Relaxed structures from a DFT study of Mg on Ni's site at the 1/2⟨110⟩ edge dislocation in Ni (Fm-3m)

They can include metastable forms and reference structures, such as a clean host or a free molecule. Learned potentials proposed many of the starting structures, and made any amorphous part.

The defect in the dipole's cell (MgNi743, net moment 476.7 μB), relaxed in RPBE with the first 504 atoms held:
744
Lattice="39.1815 0 0 0.065 24.6281 2.177 0 0 8.7077" pbc="T T T"
Ni 5.108 1.244 0.644
Ni 7.734 1.296 0.631
Ni 10.379 1.299 0.629
Ni 13.014 1.258 0.639
Ni 28.683 6.847 0.636
Ni 23.668 6.92 0.636
Ni 26.174 6.865 0.636
Ni 31.193 6.863 0.636
Ni 33.701 6.915 0.635
Ni 21.172 7.009 0.636
Ni 36.202 7.001 0.634
Ni 18.698 7.128 0.649
Ni 38.684 7.111 0.64
Ni 33.866 0.796 0.716
Ni 36.464 0.9 0.699
Ni 39.068 1.021 0.682
Ni 2.495 1.144 0.663
Ni 15.633 1.165 0.658
Ni 1.95 7.242 0.672
Ni 16.267 7.271 0.694
Ni 4.35 7.377 0.751
Ni 13.881 7.39 0.792
Ni 6.726 7.414 0.866
Ni 9.112 7.386 0.933
Ni 11.504 7.396 0.901
Ni 17.029 3.124 1.344
Ni 3.725 3.226 1.322
Ni 14.4 3.247 1.309
Ni 6.372 3.305 1.284
Ni 9.052 3.316 1.261
Ni 11.738 3.307 1.273
Ni 32.53 2.794 1.404
Ni 35.106 2.874 1.392
Ni 37.691 2.981 1.375
Ni 1.107 3.103 1.352
Ni 24.971 8.947 1.364
Ni 27.45 8.913 1.356
Ni 29.931 8.911 1.356
Ni 32.411 8.943 1.363
Ni 22.498 9.021 1.375
Ni 34.887 9.013 1.372
Ni 20.04 9.131 1.393
Ni 37.35 9.117 1.386
Ni 0.614 9.246 1.412
Ni 17.6 9.268 1.424
Ni 34.765 15.207 1.408
Ni 3.046 9.382 1.454
Ni 15.171 9.404 1.471
Ni 5.475 9.473 1.51
Ni 12.743 9.474 1.529
Ni 37.196 15.342 1.452
Ni 0.458 15.472 1.48
Ni 2.919 15.581 1.495
Ni 15.308 15.595 1.495
Ni 5.393 15.655 1.505
Ni 7.874 15.692 1.512
Ni 10.355 15.694 1.513
Ni 12.835 15.663 1.506
Ni 7.901 9.487 1.557
Ni 10.321 9.48 1.565
Ni 7.706 5.32 1.839
Ni 10.4 5.315 1.826
Ni 4.979 5.29 1.928
Ni 13.115 5.297 1.888
Ni 18.449 5.08 2.047
Ni 2.304 5.186 2.016
Ni 15.824 5.208 1.991
Ni 26.131 4.813 2.101
Ni 28.675 4.793 2.104
Ni 31.219 4.811 2.102
Ni 23.583 4.872 2.093
Ni 33.765 4.868 2.095
Ni 21.026 4.964 2.076
Ni 36.318 4.956 2.081
Ni 38.884 5.065 2.058
Ni 31.156 10.986 2.083
Ni 33.618 11.035 2.101
Ni 36.073 11.129 2.122
Ni 38.519 11.255 2.146
Ni 6.521 23.87 2.143
Ni 9.123 23.899 2.14
Ni 11.729 23.88 2.143
Ni 1.777 11.389 2.175
Ni 16.441 11.41 2.183
Ni 4.22 11.498 2.208
Ni 13.998 11.509 2.219
Ni 6.668 11.551 2.242
Ni 35.863 17.345 2.189
Ni 38.304 17.478 2.225
Ni 1.602 17.592 2.234
Ni 4.101 17.68 2.233
Ni 6.608 17.737 2.232
Ni 11.627 17.743 2.233
Ni 14.134 17.693 2.233
Ni 9.118 17.758 2.233
Ni 35.293 23.446 2.207
Ni 37.903 23.568 2.189
Ni 1.325 23.69 2.171
Ni 3.924 23.797 2.155
Ni 14.329 23.814 2.152
Ni 9.111 11.559 2.261
Ni 11.552 11.55 2.251
Ni 1.19 1.083 2.85
Ni 3.801 1.199 2.83
Ni 14.324 1.217 2.825
Ni 6.419 1.277 2.813
Ni 9.055 1.302 2.806
Ni 11.7 1.285 2.81
Ni 29.938 6.85 2.813
Ni 24.92 6.888 2.813
Ni 27.428 6.852 2.813
Ni 32.447 6.885 2.813
Ni 22.418 6.961 2.812
Ni 34.953 6.954 2.812
Ni 19.931 7.065 2.817
Ni 37.446 7.053 2.812
Ni 0.732 7.174 2.829
Ni 17.476 7.196 2.843
Ni 34.812 13.142 2.85
Ni 35.164 0.845 2.885
Ni 37.765 0.959 2.868
Ni 3.156 7.313 2.882
Ni 15.07 7.342 2.914
Ni 37.253 13.266 2.881
Ni 0.512 13.399 2.909
Ni 2.961 13.516 2.931
Ni 15.26 13.531 2.935
Ni 5.305 19.762 2.947
Ni 7.85 19.805 2.942
Ni 10.393 19.809 2.942
Ni 12.938 19.773 2.947
Ni 5.539 7.412 2.986
Ni 12.693 7.405 3.028
Ni 5.42 13.593 2.951
Ni 7.882 13.627 2.967
Ni 10.342 13.628 2.97
Ni 12.802 13.6 2.956
Ni 36.792 19.465 3.01
Ni 0.195 19.583 2.977
Ni 2.755 19.685 2.958
Ni 7.917 7.398 3.088
Ni 10.31 7.385 3.107
Ni 7.709 3.316 3.446
Ni 10.396 3.313 3.439
Ni 38.988 3.041 3.541
Ni 18.335 3.058 3.535
Ni 2.413 3.166 3.515
Ni 15.718 3.189 3.505
Ni 5.044 3.275 3.48
Ni 13.074 3.287 3.467
Ni 26.21 8.926 3.536
Ni 28.69 8.908 3.532
Ni 31.171 8.923 3.536
Ni 23.733 8.979 3.546
Ni 33.65 8.973 3.544
Ni 31.243 2.767 3.585
Ni 33.817 2.83 3.576
Ni 36.397 2.925 3.561
Ni 21.267 9.072 3.56
Ni 36.121 9.061 3.555
Ni 18.818 9.197 3.583
Ni 38.576 9.179 3.574
Ni 1.832 9.315 3.608
Ni 16.385 9.34 3.623
Ni 35.98 15.273 3.609
Ni 38.416 15.409 3.645
Ni 3.975 21.765 3.647
Ni 6.55 21.832 3.638
Ni 11.697 21.841 3.638
Ni 14.274 21.78 3.647
Ni 9.123 21.859 3.636
Ni 4.26 9.437 3.658
Ni 13.957 9.45 3.677
Ni 6.689 9.487 3.714
Ni 9.111 9.482 3.743
Ni 11.531 9.481 3.729
Ni 1.686 15.53 3.666
Ni 4.155 15.623 3.677
Ni 14.072 15.634 3.678
Ni 6.633 15.678 3.686
Ni 9.115 15.697 3.69
Ni 11.595 15.683 3.687
Ni 35.373 21.423 3.711
Ni 37.983 21.548 3.684
Ni 1.394 21.666 3.663
Ni 9.055 5.318 4.001
Ni 11.751 5.312 4.023
Ni 6.346 5.315 4.052
Ni 14.48 5.262 4.12
Ni 19.742 5.019 4.241
Ni 37.598 5.008 4.248
Ni 0.997 5.125 4.218
Ni 17.145 5.144 4.201
Ni 3.63 5.245 4.156
Ni 24.858 4.838 4.275
Ni 27.404 4.798 4.28
Ni 29.947 4.797 4.28
Ni 32.491 4.835 4.277
Ni 22.306 4.915 4.263
Ni 35.04 4.909 4.266
Ni 32.387 11.005 4.269
Ni 34.847 11.077 4.288
Ni 37.297 11.19 4.31
Ni 0.557 11.322 4.337
Ni 17.661 11.343 4.344
Ni 34.66 17.274 4.329
Ni 2.625 23.747 4.339
Ni 5.222 23.839 4.325
Ni 15.63 23.765 4.337
Ni 7.821 23.89 4.318
Ni 10.426 23.895 4.318
Ni 13.029 23.852 4.323
Ni 2.998 11.449 4.368
Ni 5.444 11.532 4.402
Ni 12.774 11.536 4.413
Ni 15.22 11.467 4.377
Ni 7.89 11.559 4.431
Ni 10.331 11.557 4.436
Ni 37.078 17.414 4.389
Ni 0.359 17.538 4.409
Ni 2.849 17.64 4.411
Ni 5.354 17.713 4.409
Ni 12.881 17.723 4.41
Ni 7.863 17.752 4.409
Ni 10.373 17.755 4.41
Ni 33.986 23.393 4.394
Ni 36.598 23.506 4.375
Ni 39.206 23.63 4.357
Ni 39.068 1.021 5.036
Ni 2.495 1.144 5.017
Ni 5.109 1.244 4.998
Ni 15.633 1.165 5.012
Ni 7.734 1.296 4.985
Ni 10.379 1.299 4.983
Ni 13.014 1.258 4.993
Ni 28.683 6.847 4.99
Ni 23.668 6.92 4.989
Ni 26.174 6.865 4.99
Ni 31.193 6.863 4.99
Ni 33.701 6.915 4.989
Ni 21.172 7.009 4.99
Ni 36.202 7.001 4.988
Ni 18.698 7.128 5.003
Ni 38.684 7.111 4.994
Ni 1.95 7.242 5.026
Ni 16.267 7.271 5.048
Ni 33.589 13.097 5.01
Ni 36.033 13.2 5.043
Ni 33.866 0.796 5.069
Ni 36.464 0.9 5.053
Ni 4.35 7.376 5.105
Ni 13.881 7.39 5.146
Ni 38.473 13.333 5.073
Ni 1.735 13.461 5.097
Ni 4.189 13.56 5.118
Ni 6.651 13.615 5.137
Ni 9.112 13.63 5.148
Ni 11.572 13.618 5.142
Ni 14.032 13.571 5.123
Ni 1.477 19.636 5.143
Ni 4.031 19.727 5.128
Ni 14.212 19.741 5.128
Ni 6.578 19.788 5.12
Ni 9.122 19.812 5.119
Ni 11.665 19.796 5.121
Ni 6.726 7.414 5.22
Ni 35.48 19.403 5.214
Ni 38.089 19.525 5.168
Ni 9.112 7.386 5.287
Ni 11.504 7.395 5.255
Ni 6.372 3.305 5.638
Ni 9.051 3.316 5.615
Ni 11.738 3.307 5.626
Ni 35.106 2.874 5.746
Ni 37.691 2.981 5.728
Ni 1.107 3.103 5.706
Ni 17.029 3.124 5.698
Ni 3.725 3.226 5.675
Ni 14.4 3.247 5.663
Ni 24.971 8.947 5.717
Ni 27.45 8.913 5.71
Ni 29.931 8.911 5.71
Ni 32.411 8.943 5.716
Ni 22.498 9.021 5.729
Ni 34.887 9.013 5.726
Ni 20.04 9.131 5.746
Ni 37.35 9.117 5.739
Ni 32.53 2.794 5.758
Ni 0.614 9.246 5.765
Ni 17.6 9.268 5.778
Ni 3.046 9.382 5.808
Ni 15.171 9.404 5.825
Ni 34.765 15.207 5.761
Ni 37.196 15.342 5.806
Ni 0.458 15.472 5.834
Ni 2.919 15.581 5.849
Ni 15.308 15.595 5.849
Ni 0.1 21.609 5.85
Ni 2.686 21.719 5.832
Ni 5.263 21.803 5.819
Ni 12.985 21.815 5.818
Ni 7.837 21.851 5.813
Ni 10.41 21.855 5.814
Ni 5.475 9.473 5.864
Ni 7.901 9.487 5.911
Ni 10.321 9.48 5.919
Ni 12.743 9.474 5.883
Ni 5.393 15.655 5.858
Ni 7.874 15.692 5.866
Ni 10.355 15.694 5.867
Ni 12.835 15.663 5.86
Ni 36.681 21.485 5.874
Ni 7.706 5.32 6.193
Ni 10.4 5.315 6.18
Ni 13.115 5.297 6.241
Ni 15.824 5.208 6.345
Ni 4.98 5.29 6.282
Ni 23.583 4.872 6.447
Ni 33.765 4.868 6.449
Ni 21.026 4.964 6.43
Ni 36.318 4.956 6.435
Ni 18.449 5.08 6.401
Ni 38.884 5.065 6.412
Ni 2.304 5.186 6.37
Ni 31.156 10.986 6.437
Ni 26.131 4.813 6.455
Ni 28.675 4.793 6.458
Ni 31.219 4.811 6.456
Ni 33.618 11.035 6.455
Ni 36.073 11.129 6.476
Ni 38.519 11.255 6.5
Ni 1.777 11.389 6.529
Ni 16.441 11.41 6.537
Ni 35.863 17.345 6.543
Ni 37.903 23.568 6.542
Ni 1.325 23.69 6.525
Ni 3.924 23.797 6.508
Ni 14.329 23.814 6.506
Ni 6.521 23.87 6.497
Ni 9.123 23.899 6.494
Ni 11.729 23.88 6.496
Ni 4.22 11.498 6.562
Ni 13.998 11.509 6.572
Ni 6.668 11.551 6.596
Ni 9.111 11.559 6.614
Ni 11.552 11.55 6.605
Ni 38.304 17.478 6.579
Ni 1.602 17.592 6.588
Ni 4.101 17.68 6.587
Ni 6.608 17.737 6.586
Ni 11.627 17.743 6.587
Ni 14.134 17.693 6.587
Ni 9.118 17.758 6.587
Ni 35.293 23.446 6.561
Ni 35.164 0.845 7.239
Ni 37.765 0.959 7.222
Ni 1.19 1.083 7.204
Ni 3.801 1.199 7.184
Ni 14.324 1.217 7.179
Ni 6.419 1.277 7.167
Ni 9.056 1.302 7.16
Ni 11.699 1.285 7.164
Ni 29.938 6.85 7.167
Ni 24.92 6.888 7.167
Ni 27.428 6.852 7.167
Ni 32.447 6.885 7.167
Ni 22.418 6.961 7.166
Ni 34.953 6.954 7.166
Ni 19.931 7.065 7.171
Ni 37.446 7.053 7.167
Ni 0.732 7.174 7.183
Ni 17.476 7.196 7.197
Ni 3.156 7.313 7.236
Ni 34.812 13.142 7.204
Ni 37.253 13.266 7.235
Ni 15.07 7.342 7.268
Ni 5.539 7.412 7.34
Ni 0.512 13.399 7.263
Ni 2.961 13.516 7.285
Ni 15.26 13.531 7.289
Ni 5.42 13.593 7.305
Ni 7.882 13.627 7.321
Ni 10.342 13.628 7.324
Ni 12.802 13.6 7.31
Ni 0.195 19.583 7.331
Ni 2.755 19.685 7.312
Ni 5.305 19.762 7.3
Ni 7.85 19.805 7.296
Ni 10.393 19.809 7.296
Ni 12.938 19.773 7.301
Ni 7.917 7.398 7.442
Ni 12.694 7.405 7.382
Ni 36.792 19.465 7.364
Ni 10.31 7.385 7.461
Ni 5.044 3.275 7.834
Ni 7.709 3.316 7.8
Ni 10.396 3.314 7.793
Ni 13.074 3.287 7.821
Ni 31.243 2.767 7.939
Ni 33.817 2.83 7.93
Ni 36.397 2.925 7.915
Ni 38.988 3.041 7.895
Ni 18.335 3.058 7.889
Ni 2.413 3.167 7.869
Ni 15.718 3.19 7.859
Ni 26.21 8.926 7.89
Ni 28.69 8.908 7.886
Ni 31.171 8.923 7.89
Ni 23.733 8.979 7.9
Ni 33.65 8.973 7.898
Ni 21.267 9.072 7.914
Ni 36.121 9.061 7.909
Ni 18.818 9.197 7.937
Ni 38.576 9.179 7.928
Ni 1.832 9.315 7.962
Ni 16.385 9.34 7.977
Ni 4.26 9.437 8.012
Ni 13.957 9.45 8.031
Ni 35.98 15.273 7.963
Ni 38.416 15.409 7.999
Ni 1.686 15.53 8.02
Ni 4.155 15.623 8.031
Ni 14.072 15.634 8.032
Ni 6.633 15.678 8.04
Ni 9.115 15.697 8.045
Ni 11.595 15.683 8.042
Ni 37.984 21.548 8.038
Ni 1.394 21.666 8.017
Ni 3.975 21.765 8.001
Ni 6.55 21.832 7.992
Ni 11.697 21.841 7.992
Ni 14.274 21.78 8.001
Ni 9.123 21.859 7.99
Ni 6.689 9.487 8.068
Ni 9.111 9.482 8.098
Ni 11.531 9.481 8.083
Ni 35.373 21.423 8.065
Ni 6.346 5.315 8.406
Ni 9.054 5.318 8.355
Ni 11.751 5.312 8.377
Ni 3.63 5.245 8.51
Ni 14.48 5.262 8.474
Ni 24.858 4.838 8.629
Ni 27.404 4.798 8.634
Ni 29.947 4.797 8.635
Ni 32.491 4.835 8.631
Ni 22.306 4.915 8.617
Ni 35.04 4.909 8.62
Ni 19.742 5.019 8.595
Ni 37.598 5.008 8.602
Ni 0.997 5.125 8.572
Ni 17.145 5.144 8.556
Ni 32.387 11.005 8.623
Ni 34.847 11.077 8.642
Ni 37.297 11.19 8.664
Ni 0.557 11.322 8.691
Ni 17.661 11.343 8.698
Ni 2.998 11.449 8.722
Ni 15.22 11.467 8.731
Ni 34.66 17.274 8.683
Ni 37.078 17.414 8.743
Ni 33.986 23.393 8.749
Ni 36.598 23.506 8.729
Ni 39.206 23.63 8.711
Ni 2.625 23.747 8.694
Ni 5.222 23.839 8.679
Ni 15.63 23.765 8.691
Ni 7.821 23.89 8.672
Ni 10.426 23.895 8.672
Ni 13.029 23.852 8.677
Ni 5.444 11.532 8.757
Ni 12.774 11.536 8.767
Ni 7.89 11.559 8.785
Ni 10.331 11.557 8.79
Ni 0.359 17.538 8.763
Ni 2.85 17.64 8.765
Ni 5.354 17.713 8.763
Ni 12.881 17.723 8.764
Ni 7.863 17.752 8.763
Ni 10.373 17.755 8.764
Ni 33.589 13.097 9.364
Ni 36.033 13.2 9.397
Ni 38.473 13.333 9.427
Ni 1.735 13.461 9.452
Ni 4.189 13.56 9.472
Ni 6.651 13.615 9.491
Ni 9.112 13.63 9.502
Ni 11.572 13.618 9.496
Ni 14.032 13.571 9.477
Ni 38.089 19.525 9.522
Ni 1.477 19.636 9.497
Ni 4.031 19.727 9.482
Ni 14.212 19.741 9.482
Ni 6.578 19.788 9.475
Ni 9.121 19.812 9.473
Ni 11.665 19.796 9.475
Ni 35.48 19.403 9.569
Ni 36.681 21.485 10.228
Ni 0.1 21.609 10.204
Ni 2.686 21.719 10.186
Ni 5.263 21.803 10.173
Ni 12.985 21.815 10.173
Ni 7.837 21.851 10.168
Ni 10.41 21.855 10.168
Ni 26.06 0.733 0.718
Ni 28.673 0.715 0.728
Ni 31.272 0.733 0.726
Ni 23.461 0.805 0.707
Ni 20.854 0.917 0.695
Ni 18.245 1.041 0.678
Ni 24.807 2.797 1.4
Ni 27.382 2.754 1.407
Ni 29.957 2.754 1.409
Ni 22.227 2.882 1.388
Ni 19.636 2.996 1.369
Ni 25.069 15.116 1.352
Ni 32.336 15.125 1.353
Ni 22.633 15.197 1.406
Ni 20.209 15.356 1.452
Ni 17.767 15.489 1.48
Ni 28.703 17.217 1.936
Ni 26.31 17.208 1.983
Ni 31.091 17.189 1.996
Ni 23.774 11.037 2.105
Ni 26.235 10.987 2.085
Ni 28.695 10.973 2.075
Ni 21.32 11.138 2.126
Ni 23.915 17.147 2.129
Ni 33.467 17.216 2.105
Ni 18.879 11.273 2.152
Ni 21.547 17.362 2.187
Ni 19.105 17.493 2.224
Ni 16.629 17.607 2.232
Ni 27.438 23.335 2.243
Ni 30.062 23.315 2.238
Ni 24.773 23.355 2.214
Ni 32.683 23.354 2.228
Ni 22.134 23.476 2.207
Ni 19.531 23.589 2.185
Ni 16.928 23.711 2.168
Ni 16.939 1.105 2.846
Ni 27.478 13.047 2.789
Ni 29.92 13.044 2.789
Ni 25.034 13.063 2.818
Ni 32.365 13.066 2.816
Ni 27.361 0.71 2.898
Ni 29.973 0.717 2.906
Ni 24.76 0.758 2.889
Ni 32.57 0.76 2.899
Ni 22.162 0.851 2.877
Ni 19.551 0.976 2.864
Ni 22.586 13.141 2.853
Ni 20.148 13.28 2.883
Ni 17.709 13.417 2.911
Ni 20.612 19.482 3.006
Ni 18.037 19.601 2.975
Ni 15.483 19.701 2.957
Ni 23.218 19.333 3.119
Ni 34.155 19.347 3.076
Ni 28.759 19.288 3.222
Ni 31.445 19.287 3.179
Ni 26.117 19.292 3.259
Ni 26.279 15.121 3.501
Ni 28.701 15.119 3.479
Ni 31.123 15.114 3.504
Ni 28.667 2.745 3.584
Ni 23.518 2.835 3.571
Ni 26.095 2.769 3.58
Ni 20.935 2.934 3.555
Ni 23.852 15.135 3.572
Ni 33.551 15.156 3.558
Ni 21.425 15.281 3.608
Ni 18.991 15.425 3.645
Ni 16.54 15.546 3.665
Ni 24.703 21.294 3.709
Ni 32.746 21.322 3.747
Ni 22.048 21.436 3.706
Ni 19.442 21.568 3.682
Ni 16.852 21.685 3.662
Ni 27.423 21.305 3.783
Ni 30.088 21.294 3.779
Ni 27.509 17.213 4.122
Ni 29.901 17.206 4.132
Ni 25.124 17.2 4.208
Ni 32.279 17.187 4.226
Ni 25.004 11.007 4.271
Ni 27.465 10.977 4.254
Ni 29.926 10.975 4.254
Ni 22.546 11.082 4.293
Ni 20.099 11.204 4.315
Ni 22.743 17.266 4.339
Ni 20.33 17.428 4.388
Ni 17.87 17.553 4.407
Ni 15.383 17.654 4.409
Ni 26.086 23.316 4.392
Ni 28.745 23.312 4.421
Ni 31.375 23.327 4.412
Ni 23.464 23.392 4.376
Ni 20.839 23.523 4.374
Ni 18.23 23.651 4.354
Ni 20.859 0.911 5.046
Ni 18.247 1.04 5.032
Ni 28.7 13.041 4.961
Ni 31.142 13.049 4.977
Ni 23.809 13.095 5.015
Ni 26.257 13.053 4.977
Ni 21.367 13.21 5.046
Ni 26.061 0.731 5.073
Ni 28.664 0.704 5.077
Ni 31.271 0.731 5.08
Ni 23.461 0.803 5.061
Ni 18.929 13.35 5.075
Ni 16.486 13.479 5.1
Ni 16.76 19.654 5.142
Ni 21.902 19.411 5.211
Ni 19.319 19.543 5.165
Ni 24.645 19.309 5.313
Ni 32.803 19.306 5.305
Ni 27.444 19.287 5.401
Ni 30.096 19.284 5.389
Ni 22.228 2.882 5.74
Ni 19.637 2.995 5.722
Ni 25.068 15.128 5.708
Ni 27.495 15.115 5.659
Ni 29.913 15.115 5.663
Ni 32.336 15.125 5.706
Ni 24.807 2.797 5.754
Ni 27.382 2.752 5.759
Ni 29.955 2.751 5.761
Ni 22.638 15.209 5.768
Ni 20.21 15.356 5.806
Ni 17.768 15.489 5.834
Ni 18.145 21.629 5.849
Ni 15.561 21.737 5.831
Ni 26.047 21.287 5.919
Ni 31.42 21.299 5.943
Ni 23.377 21.367 5.882
Ni 34.063 21.366 5.905
Ni 20.746 21.503 5.874
Ni 28.75 21.297 5.967
Ni 26.319 17.189 6.325
Ni 28.707 17.213 6.294
Ni 31.092 17.189 6.349
Ni 26.235 10.986 6.437
Ni 28.696 10.972 6.428
Ni 23.774 11.037 6.459
Ni 21.32 11.138 6.479
Ni 18.879 11.273 6.506
Ni 23.94 17.221 6.454
Ni 33.467 17.216 6.459
Ni 21.546 17.354 6.548
Ni 19.535 23.586 6.54
Ni 16.928 23.711 6.522
Ni 19.107 17.494 6.578
Ni 16.629 17.607 6.586
Ni 27.403 23.303 6.583
Ni 30.059 23.312 6.593
Ni 24.775 23.361 6.557
Ni 32.682 23.354 6.581
Ni 22.156 23.454 6.552
Ni 27.482 13.039 7.142
Ni 29.921 13.044 7.143
Ni 24.76 0.762 7.245
Ni 22.159 0.858 7.231
Ni 19.553 0.975 7.216
Ni 16.94 1.104 7.199
Ni 22.585 13.141 7.207
Ni 25.034 13.061 7.17
Ni 32.365 13.066 7.17
Ni 20.147 13.278 7.237
Ni 27.365 0.717 7.253
Ni 29.968 0.713 7.256
Ni 32.569 0.759 7.253
Ni 17.708 13.417 7.265
Ni 18.037 19.6 7.328
Ni 15.483 19.701 7.31
Ni 34.154 19.347 7.43
Ni 23.226 19.352 7.384
Ni 20.614 19.481 7.359
Ni 26.063 19.28 7.495
Ni 31.445 19.287 7.531
Ni 28.751 19.288 7.577
Ni 28.703 15.122 7.834
Ni 28.67 2.749 7.938
Ni 23.519 2.836 7.925
Ni 26.095 2.77 7.935
Ni 20.933 2.937 7.909
Ni 23.847 15.142 7.911
Ni 26.292 15.091 7.85
Ni 31.123 15.115 7.858
Ni 33.551 15.156 7.912
Ni 21.422 15.279 7.963
Ni 18.99 15.425 7.998
Ni 16.539 15.546 8.019
Ni 19.443 21.567 8.036
Ni 16.852 21.685 8.016
Ni 24.709 21.349 8.057
Ni 27.376 21.282 8.13
Ni 30.085 21.291 8.133
Ni 32.746 21.322 8.101
Ni 22.071 21.431 8.061
Ni 25.137 17.121 8.538
Ni 27.501 17.224 8.477
Ni 29.899 17.206 8.487
Ni 25.004 11.005 8.625
Ni 27.466 10.975 8.608
Ni 29.925 10.976 8.608
Ni 22.546 11.082 8.646
Ni 32.279 17.188 8.58
Ni 20.098 11.202 8.669
Ni 22.755 17.28 8.686
Ni 20.333 17.429 8.743
Ni 23.463 23.404 8.738
Ni 20.844 23.52 8.721
Ni 18.231 23.65 8.708
Ni 17.87 17.553 8.76
Ni 15.383 17.653 8.763
Ni 26.09 23.328 8.757
Ni 28.731 23.302 8.763
Ni 31.372 23.325 8.765
Ni 26.258 13.045 9.332
Ni 28.699 13.044 9.316
Ni 31.141 13.05 9.331
Ni 23.809 13.093 9.366
Ni 21.364 13.205 9.399
Ni 18.929 13.35 9.429
Ni 16.485 13.478 9.454
Ni 19.31 19.542 9.518
Ni 16.758 19.654 9.495
Ni 21.889 19.417 9.555
Mg 24.672 19.299 9.694
Ni 30.107 19.285 9.739
Ni 32.804 19.307 9.659
Ni 27.451 19.296 9.753
Ni 27.49 15.123 10.013
Ni 29.911 15.116 10.017
Ni 20.74 21.505 10.222
Ni 18.143 21.63 10.203
Ni 15.56 21.737 10.185
Ni 28.753 21.299 10.311
Ni 31.422 21.301 10.297
Ni 23.335 21.413 10.263
Ni 26.111 21.35 10.315
Ni 34.064 21.367 10.259
